Relaxed surfaces of Sr2La2MgTi3O12 (P1)

Miller indices refer to the conventional cell with roughly a = 5.6 Å, b = 5.6 Å, c = 7.9 Å, alpha = 90.0°, beta = 90.0°, gamma = 89.9°. A slab's termination, or an adsorbate's site, needn't be the most stable one. Unless it was free, the lattice is the bulk crystal's, which may come from another functional.

A (001) slab (4 La, 2 Mg, 24 O, 4 Sr and 6 Ti atoms), relaxed in r2SCAN with the first 16 atoms held:
40
Lattice="5.5591 0 0 0.0002 5.5492 0 0 0 29.692" pbc="T T F"
O 2.394 0.013 11.852
O 0.27 2.694 11.904
O 4.076 1.462 13.545
O 4.286 4.317 13.489
Ti 2.757 0.075 13.784
Ti 5.547 2.87 13.764
O 1.34 1.325 14.046
O 1.511 4.062 14.022
O 5.161 2.837 15.646
O 3.065 0.022 15.702
La 2.757 2.738 15.833
Sr 0.004 5.518 15.778
O 1.333 1.279 17.458
O 1.572 4.082 17.451
Ti 2.764 0.029 17.689
Mg 5.548 2.822 17.683
O 5.134 2.883 7.733
O 2.977 0.147 7.871
Sr 5.506 5.435 8.03
La 2.971 2.671 8.119
O 1.639 3.997 9.619
O 1.213 1.174 9.687
Ti 2.727 0.012 9.773
Mg 0.023 2.807 9.831
O 3.94 1.56 10.028
O 4.315 4.434 10.053
La 5.502 0.202 11.736
Sr 2.775 2.911 11.808
O 4.016 1.473 17.922
O 4.248 4.371 17.997
O 2.404 0.025 19.684
La 5.44 0.131 19.675
O 0.256 2.747 19.718
Sr 2.793 2.879 19.68
O 4.106 1.364 21.38
O 4.213 4.203 21.37
Ti 2.652 0.12 21.5
Ti 0.034 2.906 21.48
O 1.404 4.125 21.736
O 1.317 1.322 21.774
